Relaxed point defects in NaBC (P63/mmc)

Each is one defect in a periodic cell, named by the atoms that it adds and removes. Nearby atoms may have rearranged, and its site needn't be the most stable one. Unless it was free, the lattice is the bulk crystal's, which may come from another functional.

C in place of one Na atom (B24C25Na23, charge -2, atomic moments summing to 0.5 μB), relaxed in r2SCAN:
72
Lattice="-8.4212 -4.862 0 0 -9.724 0 -5.6141 0 8.312" pbc="T T T"
Na -2.533 -9.704 0.021
Na -4.184 -2.432 0.001
Na -1.33 -2.352 0.002
C -8.436 -13.111 1.311
B -8.404 -11.441 2.035
B -5.595 -11.372 2.031
C -7.003 -10.592 2.013
C -4.205 -10.571 2.039
B -7.015 -8.97 2.021
B -4.185 -8.94 2.025
C -8.423 -8.153 2.048
C -5.617 -8.144 2.024
C -2.812 -8.131 2.036
B -2.823 -6.519 2.035
C -4.224 -5.708 2.043
C -1.416 -5.728 2.037
B -4.233 -4.081 2.047
B -1.416 -4.115 2.043
C -5.623 -3.265 2.048
B -9.772 -13.809 2.068
B -8.433 -6.533 2.094
B -5.648 -6.517 2.058
C -9.823 -5.739 2.14
C -7.034 -5.726 2.124
B -7.047 -4.079 2.07
C -2.81 -3.29 2.058
B -2.784 -1.651 2.076
C -8.434 -13.004 2.745
Na -11.175 -14.568 4.087
Na -8.42 -9.82 4.077
Na -5.591 -9.746 4.075
Na -9.832 -7.353 4.136
Na -7.023 -7.346 4.101
Na -4.233 -7.304 4.087
Na -5.671 -4.857 4.107
Na -2.829 -4.881 4.117
Na -4.184 -2.433 4.111
Na -9.892 -12.138 4.224
Na -6.946 -2.415 4.223
Na -8.439 -4.962 4.252
C -7.023 -8.927 6.098
C -4.214 -8.925 6.102
B -5.614 -8.133 6.136
B -11.234 -12.984 6.187
C -11.23 -11.352 6.2
B -9.813 -10.54 6.229
B -7.002 -10.533 6.19
C -9.83 -8.927 6.203
B -11.232 -8.11 6.214
B -8.421 -8.126 6.17
C -11.24 -6.49 6.216
C -8.43 -6.499 6.22
C -5.62 -6.496 6.162
B -9.836 -5.682 6.244
B -7.015 -5.684 6.217
B -4.212 -5.684 6.186
C -4.213 -4.064 6.205
B -5.608 -3.248 6.219
C -5.615 -1.63 6.17
B -4.223 -0.812 6.169
C -8.415 -11.352 6.25
C -9.833 -4.063 6.263
C -7.016 -4.063 6.26
B -8.417 -3.252 6.262
Na -12.601 -12.197 8.148
Na -7.054 -7.35 8.154
Na -11.184 -9.729 8.287
Na -9.855 -7.305 8.292
Na -12.712 -7.208 8.294
Na -8.459 -4.874 8.306
Na -5.616 -4.933 8.311
Na -11.487 -4.843 8.31

Na in place of one C atom (B24C23Na25, charge +1), loosely relaxed in r2SCAN:
72
Lattice="-8.4212 -4.862 0 0 -9.724 0 -5.6141 0 8.312" pbc="T T T"
Na -8.936 -13.273 2.058
B -5.559 -11.314 2.065
B -8.334 -11.065 2.059
C -9.791 -10.542 2.062
C -6.943 -10.476 2.062
C -4.177 -10.516 2.066
B -2.327 -9.444 2.065
B -9.792 -8.9 2.068
B -7.006 -8.863 2.062
B -4.285 -8.887 2.061
C -8.407 -8.092 2.065
C -5.632 -8.074 2.056
C -2.901 -8.082 2.064
B -8.412 -6.471 2.066
B -5.588 -6.457 2.06
B -2.788 -6.48 2.063
C -4.198 -5.665 2.062
C -7.012 -5.64 2.065
B -6.73 -4.118 2.068
B -4.162 -4.068 2.065
C -2.784 -3.271 2.074
C -5.526 -3.211 2.067
B -2.824 -1.701 2.071
C -1.437 -0.903 2.067
Na -7.001 -7.279 4.142
Na -4.201 -7.269 4.147
Na -2.795 -4.852 4.139
Na -6.957 -2.402 4.148
Na -9.844 -12.092 4.223
Na -8.391 -9.719 4.183
Na -5.606 -9.713 4.167
Na -9.805 -7.3 4.161
Na -8.374 -4.915 4.239
Na -5.59 -4.844 4.187
Na -4.195 -2.435 4.172
Na -11.243 -4.877 4.36
B -11.213 -12.95 6.232
C -11.217 -11.333 6.221
C -8.408 -11.338 6.22
B -12.612 -10.522 6.211
B -9.815 -10.524 6.209
B -6.996 -10.532 6.209
C -12.616 -8.901 6.219
C -9.811 -8.901 6.198
C -7.001 -8.904 6.207
C -4.2 -8.9 6.219
B -11.212 -8.097 6.221
B -8.402 -8.087 6.201
B -5.593 -8.088 6.21
C -11.213 -6.477 6.245
C -8.406 -6.471 6.22
C -5.596 -6.469 6.197
B -12.616 -5.667 6.232
B -9.803 -5.666 6.242
B -6.992 -5.659 6.221
C -9.807 -4.04 6.234
C -7 -4.043 6.242
B -8.398 -3.23 6.228
B -5.596 -3.231 6.227
C -5.597 -1.614 6.219
Na -8.442 -9.733 8.084
Na -7.036 -7.222 8.205
Na -5.579 -4.847 8.249
Na -5.575 -0.052 8.21
Na -9.806 -12.155 8.278
Na -12.571 -12.116 8.294
Na -11.223 -9.713 8.268
Na -12.616 -7.288 8.293
Na -9.813 -7.27 8.286
Na -8.404 -4.85 8.3
Na -11.205 -4.844 8.258
Na -6.999 -2.444 8.288

Na in place of one C atom (B24C23Na25, charge +3), loosely relaxed in r2SCAN:
72
Lattice="-8.4212 -4.862 0 0 -9.724 0 -5.6141 0 8.312" pbc="T T T"
Na -8.004 -12.982 2.054
B -5.631 -11.339 2.065
B -8.496 -10.842 2.069
C -4.267 -10.558 2.064
C -7.04 -10.521 2.063
B -1.7 -9.04 2.062
B -7.063 -8.872 2.065
B -4.299 -8.939 2.067
C -8.453 -8.07 2.063
C -5.649 -8.135 2.064
C -2.903 -8.127 2.068
B -5.59 -6.555 2.066
B -8.475 -6.5 2.062
B -2.861 -6.492 2.068
C -7.004 -5.763 2.063
C -4.208 -5.703 2.066
C -1.488 -5.596 2.068
B -6.337 -4.483 2.062
B -4.168 -4.086 2.066
B -1.456 -3.981 2.065
C -5.566 -3.253 2.067
C -2.831 -3.233 2.063
B -2.876 -1.645 2.062
C -1.468 -0.83 2.06
Na -9.876 -12.138 4.184
Na -11.218 -9.717 4.199
Na -5.629 -9.703 4.19
Na -9.847 -7.284 4.187
Na -7.02 -7.292 4.204
Na -4.223 -7.318 4.194
Na -11.253 -4.866 4.211
Na -8.439 -4.915 4.226
Na -4.195 -2.432 4.192
Na -8.443 -9.675 4.262
Na -5.563 -4.894 4.317
Na -6.964 -2.379 4.292
B -11.221 -12.965 6.21
C -11.226 -11.342 6.21
C -8.427 -11.336 6.216
B -12.619 -10.527 6.225
B -9.825 -10.528 6.22
B -7.021 -10.522 6.227
C -9.825 -8.907 6.226
C -7.022 -8.905 6.219
C -4.215 -8.912 6.227
B -11.22 -8.098 6.223
B -8.421 -8.092 6.226
B -5.619 -8.098 6.228
C -11.228 -6.482 6.207
C -8.421 -6.476 6.222
C -5.613 -6.477 6.235
B -9.818 -5.673 6.211
B -7.015 -5.668 6.226
C -9.822 -4.047 6.214
C -7.018 -4.044 6.208
C -4.206 -4.044 6.228
B -8.422 -3.237 6.21
B -5.605 -3.229 6.227
C -5.616 -1.612 6.227
B -4.209 -0.809 6.216
Na -11.181 -4.894 8.116
Na -9.818 -12.159 8.243
Na -12.576 -12.108 8.151
Na -5.642 -9.778 8.211
Na -8.451 -9.725 8.227
Na -12.63 -7.291 8.244
Na -9.828 -7.307 8.248
Na -7.07 -7.269 8.25
Na -8.418 -4.857 8.241
Na -5.628 -4.818 8.187
Na -7.047 -2.424 8.247
Na -11.233 -9.706 8.252

Na in place of one C atom (B24C23Na25, charge +5, atomic moments summing to 1.3 μB), loosely relaxed in r2SCAN:
72
Lattice="-8.4212 -4.862 0 0 -9.724 0 -5.6141 0 8.312" pbc="T T T"
Na -8.344 -12.973 2.074
B -5.607 -11.337 2.077
B -8.432 -10.74 2.079
C -4.253 -10.554 2.079
C -6.992 -10.503 2.078
B -1.898 -9.195 2.078
B -4.283 -8.945 2.083
B -7.033 -8.847 2.08
C -8.434 -8.069 2.078
C -5.623 -8.114 2.086
C -2.869 -8.101 2.083
B -8.434 -6.507 2.081
B -5.568 -6.532 2.082
B -2.834 -6.475 2.083
C -7 -5.734 2.079
C -4.186 -5.698 2.08
C -1.446 -5.622 2.079
B -6.456 -4.386 2.079
B -4.161 -4.091 2.076
B -1.43 -3.983 2.073
C -5.572 -3.234 2.078
C -2.82 -3.239 2.071
B -2.877 -1.657 2.074
C -1.431 -0.859 2.074
Na -9.89 -12.117 4.24
Na -11.219 -9.705 4.2
Na -5.621 -9.707 4.206
Na -9.846 -7.292 4.196
Na -7.005 -7.296 4.212
Na -4.223 -7.308 4.211
Na -4.198 -2.441 4.196
Na -8.426 -9.664 4.286
Na -11.272 -4.882 4.277
Na -8.42 -4.942 4.254
Na -5.561 -4.897 4.298
Na -6.947 -2.387 4.258
B -11.203 -12.961 6.233
C -11.24 -11.342 6.231
C -8.437 -11.342 6.214
B -12.602 -10.525 6.24
B -9.808 -10.528 6.229
B -6.996 -10.527 6.233
C -9.841 -8.91 6.235
C -7.032 -8.911 6.246
B -11.203 -8.096 6.235
B -8.403 -8.093 6.239
C -11.241 -6.486 6.232
C -8.435 -6.483 6.237
B -12.611 -5.673 6.238
B -9.799 -5.673 6.23
B -6.993 -5.667 6.238
C -9.836 -4.052 6.221
C -7.029 -4.05 6.215
C -4.218 -4.047 6.236
B -8.399 -3.237 6.207
B -5.585 -3.23 6.23
C -5.626 -1.62 6.235
C -12.644 -13.777 6.255
B -5.594 -8.099 6.261
C -5.626 -6.482 6.257
Na -12.56 -12.114 8.21
Na -8.467 -9.748 8.191
Na -7.087 -7.256 8.226
Na -11.175 -4.895 8.172
Na -5.619 -4.801 8.184
Na -5.621 -0.08 8.215
Na -9.814 -12.166 8.259
Na -11.232 -9.704 8.275
Na -12.614 -7.294 8.269
Na -9.835 -7.311 8.273
Na -8.416 -4.847 8.259
Na -7.039 -2.435 8.26

Na in place of one C atom (B24C23Na25, charge +2, atomic moments summing to 0.4 μB), loosely relaxed in r2SCAN:
72
Lattice="-8.4212 -4.862 0 0 -9.724 0 -5.6141 0 8.312" pbc="T T T"
Na -8.023 -13.015 2.053
B -5.637 -11.342 2.066
B -8.496 -10.882 2.069
C -4.26 -10.55 2.066
C -7.039 -10.524 2.062
B -1.711 -9.042 2.064
B -7.071 -8.878 2.062
B -4.295 -8.936 2.065
C -8.455 -8.086 2.066
C -5.648 -8.133 2.059
C -2.902 -8.115 2.067
B -8.469 -6.494 2.064
B -5.595 -6.546 2.062
B -2.856 -6.49 2.066
C -7.015 -5.759 2.063
C -4.217 -5.696 2.064
C -1.488 -5.606 2.066
B -6.355 -4.471 2.068
B -4.172 -4.081 2.066
B -1.452 -3.989 2.067
C -5.563 -3.246 2.066
C -2.831 -3.228 2.068
B -2.877 -1.633 2.065
C -1.458 -0.827 2.064
Na -9.875 -12.129 4.173
Na -11.223 -9.718 4.177
Na -8.437 -9.693 4.247
Na -5.628 -9.705 4.176
Na -9.84 -7.281 4.171
Na -7.027 -7.299 4.175
Na -4.219 -7.308 4.175
Na -11.249 -4.862 4.21
Na -8.43 -4.915 4.216
Na -4.194 -2.427 4.177
Na -5.565 -4.886 4.308
Na -6.962 -2.383 4.272
B -11.22 -12.96 6.208
C -11.225 -11.338 6.211
C -8.424 -11.337 6.229
B -12.619 -10.526 6.22
B -9.823 -10.527 6.224
B -7.016 -10.526 6.227
C -12.627 -8.903 6.229
C -9.823 -8.906 6.223
C -7.02 -8.909 6.215
C -4.214 -8.907 6.216
B -11.22 -8.098 6.22
B -8.417 -8.094 6.221
B -5.617 -8.097 6.225
C -11.226 -6.48 6.211
C -8.423 -6.477 6.221
C -5.612 -6.477 6.222
B -9.819 -5.669 6.213
B -7.015 -5.671 6.224
C -9.821 -4.044 6.219
C -7.017 -4.046 6.223
B -8.418 -3.234 6.217
B -5.607 -3.229 6.231
C -5.61 -1.613 6.227
B -4.206 -0.805 6.213
Na -11.188 -4.885 8.133
Na -12.577 -12.108 8.165
Na -8.445 -9.724 8.234
Na -5.629 -4.829 8.203
Na -5.632 -0.06 8.222
Na -9.817 -12.153 8.259
Na -11.236 -9.707 8.266
Na -12.635 -7.295 8.261
Na -9.827 -7.301 8.258
Na -7.073 -7.265 8.258
Na -8.422 -4.86 8.257
Na -7.043 -2.424 8.277

Na in place of one C atom (B24C23Na25, charge +4, atomic moments summing to 0.5 μB), loosely relaxed in r2SCAN:
72
Lattice="-8.4212 -4.862 0 0 -9.724 0 -5.6141 0 8.312" pbc="T T T"
Na -8.345 -12.973 2.074
B -5.608 -11.338 2.077
B -8.431 -10.74 2.081
C -4.254 -10.554 2.078
C -6.991 -10.503 2.078
B -1.899 -9.196 2.077
B -4.282 -8.945 2.083
B -7.032 -8.847 2.078
C -8.434 -8.07 2.078
C -5.622 -8.116 2.084
C -2.869 -8.101 2.083
B -8.433 -6.508 2.082
B -5.568 -6.533 2.081
B -2.833 -6.475 2.083
C -7 -5.737 2.077
C -4.186 -5.699 2.081
C -1.447 -5.622 2.081
B -6.457 -4.386 2.077
B -4.161 -4.092 2.078
B -1.431 -3.983 2.073
C -5.572 -3.235 2.079
C -2.821 -3.239 2.072
B -2.878 -1.657 2.075
C -1.432 -0.861 2.074
Na -11.221 -9.708 4.222
Na -5.617 -9.71 4.228
Na -9.839 -7.293 4.22
Na -7.004 -7.296 4.23
Na -4.221 -7.307 4.231
Na -4.202 -2.437 4.221
Na -9.891 -12.121 4.265
Na -8.424 -9.664 4.304
Na -11.268 -4.883 4.3
Na -8.416 -4.941 4.274
Na -5.562 -4.895 4.312
Na -6.948 -2.384 4.278
B -11.217 -12.962 6.236
C -11.227 -11.338 6.231
C -8.422 -11.336 6.212
B -12.622 -10.527 6.242
B -9.825 -10.527 6.227
B -7.011 -10.53 6.231
C -12.628 -8.906 6.235
C -9.827 -8.906 6.235
C -7.016 -8.908 6.246
B -11.222 -8.099 6.234
B -8.42 -8.096 6.239
C -11.225 -6.484 6.233
C -8.42 -6.481 6.236
B -12.626 -5.674 6.241
B -9.815 -5.676 6.231
B -7.01 -5.67 6.236
C -9.819 -4.05 6.222
C -7.016 -4.049 6.212
B -8.416 -3.238 6.207
B -5.606 -3.233 6.228
C -5.609 -1.617 6.236
C -12.626 -13.774 6.258
B -5.61 -8.102 6.263
C -5.61 -6.48 6.258
Na -9.815 -12.163 8.239
Na -12.557 -12.115 8.191
Na -11.232 -9.708 8.249
Na -8.464 -9.745 8.168
Na -12.618 -7.294 8.247
Na -9.831 -7.305 8.249
Na -7.081 -7.251 8.202
Na -11.174 -4.894 8.157
Na -8.415 -4.849 8.24
Na -5.617 -4.804 8.166
Na -7.036 -2.434 8.238
Na -5.623 -0.08 8.195

C in place of one B atom (B59C61Na60, charge +1), relaxed in r2SCAN:
180
Lattice="-2.8071 9.724 8.312 9.8248 2.431 8.312 -2.8071 9.724 -8.312" pbc="T T T"
C -1.403 8.914 -6.236
B -1.399 10.532 -6.236
C -2.808 11.345 -6.23
Na -1.4 7.289 -4.166
Na 0.005 9.72 -4.169
Na -1.408 12.15 -4.189
C -1.407 5.674 -2.078
B -0.017 6.495 -2.078
C -0.025 8.127 -2.078
B -1.441 8.928 -2.077
B 1.378 8.926 -2.078
C 1.37 10.541 -2.078
C -1.476 10.574 -2.078
C -2.812 11.345 -2.078
B -0.032 11.366 -2.078
B 2.787 11.351 -2.078
C -2.809 12.882 -2.078
C -0.008 12.96 -2.078
B -1.402 13.742 -2.077
C -4.204 15.365 -2.078
Na 0.007 4.859 0
Na 2.802 4.867 -0.001
Na -1.401 7.289 0.01
Na 1.394 7.298 0.002
Na 4.196 7.301 0.002
Na 0.005 9.72 0.014
Na 2.797 9.729 0.002
Na 5.607 9.724 -0.001
Na 4.216 12.149 -0.001
Na -1.408 12.151 0.034
Na 1.407 12.154 0.01
Na -2.808 14.593 0.017
Na 0.007 14.581 0.011
Na 2.819 14.579 0.003
Na -4.208 17.01 0
Na -1.394 17.008 0.002
C 2.807 1.621 2.077
B 0.003 3.242 2.077
B 2.81 3.241 2.076
C 1.404 4.053 2.077
C 4.21 4.052 2.077
B -1.401 5.672 2.078
B 1.407 5.672 2.078
B 4.213 5.672 2.078
C 0 6.484 2.079
C 2.807 6.484 2.078
C 5.614 6.483 2.078
B 0.003 8.102 2.082
B 2.809 8.102 2.079
B 5.616 8.102 2.078
C -1.403 8.914 2.08
C 1.404 8.914 2.081
C 4.21 8.914 2.078
C 7.017 8.914 2.077
B -1.399 10.532 2.081
B 1.407 10.533 2.081
B 4.212 10.532 2.077
B 7.02 10.532 2.075
C -2.808 11.345 2.075
C 0 11.345 2.08
C 2.806 11.345 2.078
C 5.613 11.344 2.076
B -2.804 12.966 2.08
B 0.003 12.965 2.08
B 2.809 12.964 2.078
B 5.615 12.962 2.076
C -1.404 13.778 2.079
C 1.403 13.776 2.079
C 4.209 13.776 2.078
B -4.208 15.396 2.078
B -1.4 15.397 2.079
B 1.406 15.396 2.078
B 4.213 15.395 2.077
C -2.807 16.208 2.078
C 0 16.208 2.078
C 2.807 16.207 2.077
B -2.804 17.826 2.075
B 0.002 17.826 2.077
C -1.403 18.638 2.075
Na 4.215 2.429 4.147
Na -0.002 4.868 4.14
Na 2.812 4.856 4.145
Na 5.62 9.72 4.144
Na 4.203 12.15 4.139
Na 7.015 12.153 4.123
Na 2.797 14.594 4.15
Na 5.61 14.583 4.124
Na 4.199 17.021 4.15
Na 5.625 4.855 4.153
Na -1.399 7.285 4.156
Na 1.413 7.285 4.155
Na 4.221 7.286 4.153
Na 7.029 7.286 4.153
Na -2.798 9.715 4.158
Na 0.012 9.717 4.158
Na 2.818 9.719 4.155
Na -1.392 12.151 4.158
Na 1.411 12.155 4.156
Na -2.802 14.585 4.157
Na -0.005 14.592 4.157
Na -1.414 17.024 4.155
Na 1.389 17.025 4.154
Na -0.011 19.453 4.155
C 5.609 3.24 6.234
B 4.212 4.053 6.234
B 7.018 4.051 6.234
C 1.395 5.641 6.234
C 4.211 5.665 6.234
C 7.018 5.67 6.234
B -0.002 6.464 6.234
B 2.805 6.468 6.234
B 5.614 6.481 6.234
B 8.421 6.48 6.234
C 0.007 8.088 6.234
C 2.816 8.096 6.234
C 5.619 8.104 6.234
B -1.403 8.903 6.234
B 1.411 8.907 6.234
B 4.22 8.919 6.234
B 7.016 8.909 6.234
C -1.393 10.526 6.234
C 1.418 10.533 6.234
C 7.016 10.54 6.234
C 4.232 10.553 6.234
B -2.803 11.341 6.234
B 0.007 11.347 6.234
B 2.82 11.352 6.234
B 5.641 11.357 6.234
C -2.803 12.963 6.234
C 0.011 12.969 6.234
C 2.836 12.971 6.234
C 5.683 13.005 6.234
B -1.405 13.781 6.234
B 1.412 13.785 6.234
B 4.231 13.796 6.234
C -1.412 15.405 6.234
C 1.401 15.403 6.234
C 4.215 15.391 6.234
B -0.015 16.216 6.234
B 2.795 16.211 6.234
B 5.604 16.175 6.234
C -0.017 17.835 6.234
C 2.799 17.822 6.234
B 1.387 18.643 6.234
B 4.205 18.623 6.234
C 1.39 20.258 6.234
Na 8.434 4.854 8.312
Na 4.222 7.286 8.315
Na 7.029 7.285 8.316
Na -2.797 9.715 8.31
Na 0.012 9.717 8.31
Na 2.819 9.719 8.314
Na 5.621 9.719 8.323
Na -1.391 12.15 8.31
Na 4.203 12.15 8.33
Na 1.41 12.155 8.312
Na 7.016 12.154 8.346
Na 2.797 14.594 8.318
Na 5.61 14.583 8.344
Na 4.199 17.021 8.318
C 8.421 6.484 10.39
B 5.616 8.102 10.39
C 4.21 8.914 10.391
C 7.018 8.914 10.391
B 1.406 10.533 10.387
B 4.212 10.532 10.392
B 7.02 10.532 10.393
C 2.806 11.345 10.39
C 5.613 11.344 10.392
B 2.809 12.964 10.391
B 5.615 12.962 10.392
C 4.209 13.776 10.391
B 4.213 15.395 10.391
C 5.614 16.208 10.391
Na 5.607 9.724 12.469
Na 4.214 12.15 12.469
Na 5.627 14.578 12.469
C 7.018 10.52 14.546
B 5.607 11.341 14.546
C 5.617 12.96 14.546

One Na vacancy (B60C60Na59, charge -1), relaxed in r2SCAN:
179
Lattice="-2.8071 9.724 8.312 9.8248 2.431 8.312 -2.8071 9.724 -8.312" pbc="T T T"
C -1.406 8.916 -6.165
B -1.416 10.525 -6.192
C -2.807 11.343 -6.163
Na -1.405 7.29 -4.142
Na 0.002 9.726 -4.142
Na -1.397 12.153 -4.142
C -1.402 5.669 -2.072
B -0.003 6.481 -2.07
C 0 8.102 -2.067
B -1.406 8.914 -2.065
B 1.403 8.915 -2.07
C -1.403 10.533 -2.064
C 1.406 10.533 -2.072
B -2.811 11.347 -2.066
B 0 11.345 -2.069
B 2.812 11.347 -2.076
C -2.806 12.966 -2.07
C 0.002 12.964 -2.074
B -1.405 13.779 -2.073
C -4.212 15.399 -2.082
Na 1.318 2.284 -0.001
Na 0.002 4.827 0.005
Na -1.394 7.283 0.001
Na 1.416 7.286 0.001
Na -2.806 9.724 0
Na 0.013 9.721 0.001
Na 2.838 9.74 0.005
Na 5.699 9.872 -0.001
Na -1.401 12.16 -0.001
Na 1.433 12.152 -0.001
Na 4.373 12.153 0
Na -2.824 14.61 -0.001
Na 0.002 14.588 0
Na -1.429 17.032 0.003
Na -4.293 17.159 -0.002
C 2.8 1.618 2.084
B 0.003 3.23 2.102
B 2.805 3.234 2.075
C 1.404 4.048 2.082
C 4.21 4.051 2.072
B -1.4 5.667 2.075
B 1.409 5.667 2.077
B 4.216 5.671 2.072
C 0.002 6.481 2.077
C 2.81 6.482 2.076
C 5.617 6.486 2.072
B 0.006 8.101 2.072
B 2.815 8.103 2.077
B 5.62 8.11 2.075
C -1.401 8.914 2.064
C 1.408 8.914 2.077
C 4.215 8.917 2.082
C 7.018 8.923 2.084
B -1.399 10.534 2.065
B 1.411 10.535 2.075
B 4.223 10.539 2.101
B 7.021 10.551 2.12
C -2.806 11.347 2.062
C 0.002 11.347 2.069
C 2.811 11.347 2.081
C 5.617 11.347 2.148
B -2.806 12.967 2.068
B 0.005 12.967 2.072
B 2.818 12.964 2.075
B 5.631 12.956 2.118
C -1.405 13.779 2.072
C 1.406 13.778 2.075
C 4.217 13.774 2.082
B -4.21 15.404 2.075
B -1.405 15.398 2.076
B 1.406 15.396 2.076
B 4.218 15.391 2.075
C -2.81 16.211 2.082
C -0.003 16.209 2.078
C 2.807 16.206 2.075
B -2.813 17.832 2.1
B -0.002 17.828 2.077
C -1.408 18.641 2.082
Na -1.397 7.289 4.144
Na -2.805 9.724 4.125
Na 0.007 9.72 4.144
Na -1.406 12.159 4.14
Na 4.216 2.427 4.155
Na 0.006 4.859 4.158
Na 2.817 4.856 4.155
Na 5.625 4.856 4.152
Na 1.406 7.291 4.157
Na 4.221 7.287 4.155
Na 7.024 7.291 4.155
Na 2.812 9.721 4.158
Na 5.618 9.72 4.17
Na 1.401 12.156 4.153
Na 4.204 12.159 4.167
Na 7.016 12.155 4.185
Na -2.813 14.588 4.156
Na -0.009 14.591 4.156
Na 2.806 14.587 4.154
Na 5.607 14.59 4.167
Na -1.414 17.023 4.159
Na 1.394 17.023 4.156
Na 4.207 17.019 4.153
Na -0.004 19.452 4.156
C 5.618 3.239 6.229
B 7.024 4.047 6.211
B 4.212 4.051 6.235
C 1.403 5.673 6.236
C 4.214 5.669 6.233
C 7.022 5.668 6.229
B -0.008 6.489 6.236
B 2.805 6.482 6.235
B 5.616 6.481 6.235
B 8.421 6.476 6.236
C -0.006 8.105 6.228
C 2.805 8.1 6.236
C 5.615 8.1 6.239
B -1.421 8.923 6.192
B 1.394 8.915 6.236
B 4.206 8.912 6.239
B 7.016 8.912 6.243
C -1.406 10.531 6.162
C 1.399 10.532 6.23
C 4.209 10.531 6.242
C 7.017 10.532 6.248
B -2.81 11.327 6.191
B -0.012 11.341 6.209
B 2.8 11.343 6.236
B 5.609 11.345 6.246
C -2.808 12.956 6.227
C -0.004 12.962 6.228
C 2.803 12.964 6.234
C 5.612 12.965 6.247
B -1.41 13.769 6.235
B 1.396 13.776 6.233
B 4.205 13.778 6.239
C -1.406 15.393 6.238
C 1.4 15.397 6.234
C 4.209 15.398 6.234
B -0.005 16.209 6.238
B 2.802 16.211 6.233
B 5.611 16.212 6.236
C 0.001 17.829 6.238
C 2.807 17.83 6.228
B 1.406 18.645 6.235
B 4.207 18.649 6.209
C 1.41 20.262 6.227
Na 8.504 4.721 8.312
Na 5.64 4.847 8.308
Na 4.21 7.291 8.312
Na 7.035 7.269 8.311
Na -0.162 9.726 8.311
Na 2.778 9.726 8.312
Na 5.612 9.719 8.312
Na 1.372 12.139 8.306
Na 4.198 12.158 8.311
Na -0.016 14.559 8.309
Na 2.795 14.593 8.31
Na 5.605 14.596 8.31
Na 1.419 17.044 8.31
Na 4.209 17.053 8.306
C 8.422 6.48 10.393
B 5.616 8.1 10.384
C 4.208 8.915 10.385
C 7.017 8.913 10.381
B 1.398 10.532 10.387
B 4.211 10.534 10.38
B 7.022 10.532 10.377
C 2.804 11.346 10.383
C 5.614 11.345 10.375
B 2.808 12.964 10.381
B 5.617 12.965 10.375
C 4.211 13.777 10.378
B 4.214 15.397 10.381
C 5.613 16.211 10.383
Na 5.609 9.725 12.453
Na 4.21 12.152 12.452
Na 5.617 14.588 12.452
C 7.017 10.536 14.474
B 5.627 11.355 14.502
C 5.616 12.963 14.476
